Relaxed crystal structures

MgCd4O5 (I-4), relaxed in r2SCANh:
{"group": "I-4", "cell": {"a": 7.81, "c": 4.969}, "sites": [["Mg", "2a", 0, 0, 0], ["Cd", "8g", 0.1029, 0.2948, 0.5017], ["O", "2c", 0, 0.5, 0.25], ["O", "8g", 0.0899, 0.8144, 0.7723]]}

Mg3Cd2S5 (C2), relaxed in r2SCANh:
{"group": "I2", "cell": {"a": 9.067, "b": 5.74, "c": 9.073, "beta": 90.07}, "sites": [["Mg", "2a", 0, 0, 0], ["Mg", "4c", 0.8978, 0.501, 0.2989], ["Cd", "4c", 0.2995, 0.5018, 0.098], ["S", "2b", 0.5, 0.2341, 0], ["S", "4c", 0.8035, 0.7596, 0.1056], ["S", "4c", 0.0914, 0.2509, 0.198]]}

Mg3Cd2O5 (C2/m), relaxed in r2SCANh:
{"group": "I2/m", "cell": {"a": 6.993, "b": 4.437, "c": 7.005, "beta": 89.4}, "sites": [["Mg", "2a", 0, 0, 0], ["Mg", "4i", 0.8984, 0.5, 0.2946], ["Cd", "4i", 0.3057, 0.5, 0.0987], ["O", "2b", 0, 0.5, 0], ["O", "4i", 0.3136, 0, 0.0849], ["O", "4i", 0.8923, 0, 0.2715]]}

MgCd2WO6 (R3), relaxed in r2SCANh:
{"group": "R3", "cell": {"a": 5.327, "c": 14.734}, "sites": [["Cd", "3a", 0, 0, 0.367], ["Cd", "3a", 0, 0, 0.6379], ["W", "3a", 0, 0, 0.1571], ["Mg", "3a", 0, 0, 0.8517], ["O", "9b", 0.2958, 0.0199, 0.2414], ["O", "9b", 0.3262, 0.2776, 0.0927]]}

MgCd2WO6 (R3), relaxed in r2SCANh:
{"group": "R3", "cell": {"a": 5.408, "c": 13.637}, "sites": [["Cd", "3a", 0, 0, 0.288], ["Cd", "3a", 0, 0, 0.8039], ["W", "3a", 0, 0, 0.0344], ["Mg", "3a", 0, 0, 0.5348], ["O", "9b", 0.0642, 0.32, 0.1095], ["O", "9b", 0.6435, 0.9202, 0.6136]]}

MgCd2WO6 (R3), relaxed in r2SCANh:
{"group": "R3", "cell": {"a": 5.488, "c": 13.964}, "sites": [["W", "3a", 0, 0, 0.159], ["Mg", "3a", 0, 0, 0.3673], ["Cd", "3a", 0, 0, 0.6585], ["Cd", "3a", 0, 0, 0.9011], ["O", "9b", 0.2575, -0.0166, 0.2578], ["O", "9b", 0.2953, 0.2971, 0.0959]]}

MgCd2(O2)3 (C2/m), relaxed in r2SCANh:
{"group": "C2/m", "cell": {"a": 5.88, "b": 10.257, "c": 4.044, "beta": 118.8}, "sites": [["Mg", "2a", 0, 0, 0], ["Cd", "4g", 0, 0.3331, 0], ["O", "4i", 0.4128, 0, 0.2962], ["O", "8j", 0.4433, 0.3478, 0.2945]]}

MgCd3(O2)4 (R-3), relaxed in r2SCANh:
{"group": "R-3", "cell": {"a": 7.362, "c": 8.872}, "sites": [["Mg", "3a", 0, 0, 0], ["Cd", "9e", 0.5, 0, 0], ["O", "6c", 0, 0, 0.4177], ["O", "18f", 0.0631, 0.2675, 0.8691]]}

Mg3Cd2Te5 (C2), relaxed in r2SCANh:
{"group": "I2", "cell": {"a": 10.256, "b": 6.488, "c": 10.272, "beta": 90.11}, "sites": [["Mg", "2a", 0, 0, 0], ["Mg", "4c", 0.8992, 0.5016, 0.2996], ["Cd", "4c", 0.2998, 0.5019, 0.0994], ["Te", "2b", 0.5, 0.2448, 0], ["Te", "4c", 0.8013, 0.755, 0.1024], ["Te", "4c", 0.0963, 0.2515, 0.1989]]}

MgCd2TeO6 (R3), relaxed in r2SCANh:
{"group": "R3", "cell": {"a": 5.347, "c": 14.76}, "sites": [["Cd", "3a", 0, 0, 0.367], ["Cd", "3a", 0, 0, 0.634], ["Te", "3a", 0, 0, 0.1558], ["Mg", "3a", 0, 0, 0.8438], ["O", "9b", 0.2952, 0.017, 0.2359], ["O", "9b", 0.327, 0.2782, 0.0873]]}

MgCdSe2 (Pmc21), relaxed in r2SCANh:
{"group": "Pmc2_1", "cell": {"a": 4.279, "b": 7.383, "c": 6.944}, "sites": [["Cd", "2a", 0, 0.3316, 0], ["Mg", "2b", 0.5, 0.8334, -0.0015], ["Se", "2a", 0, 0.3268, 0.3827], ["Se", "2b", 0.5, 0.8405, 0.3689]]}

MgCd2WO6 (C2/m), relaxed in r2SCANh:
{"group": "C2/m", "cell": {"a": 9.383, "b": 5.539, "c": 5.344, "beta": 124.7}, "sites": [["Mg", "2a", 0, 0, 0], ["Cd", "4i", 0.2463, 0, 0.7232], ["W", "2d", 0, 0.5, 0.5], ["O", "4i", 0.2651, 0, 0.1454], ["O", "8j", 0.0618, 0.2571, 0.3227]]}

MgCd2WO6 (C2), relaxed in r2SCANh:
{"group": "C2", "cell": {"a": 5.116, "b": 9.786, "c": 5.254, "beta": 102.15}, "sites": [["W", "2a", 0, 0.1667, 0], ["Mg", "2a", 0, 0.8564, 0], ["Cd", "2b", 0, 0.3788, 0.5], ["Cd", "2b", 0, 0.6698, 0.5], ["O", "4c", 0.1921, 0.027, 0.2057], ["O", "4c", 0.2293, 0.3089, 0.2209], ["O", "4c", 0.2588, 0.7088, 0.2144]]}
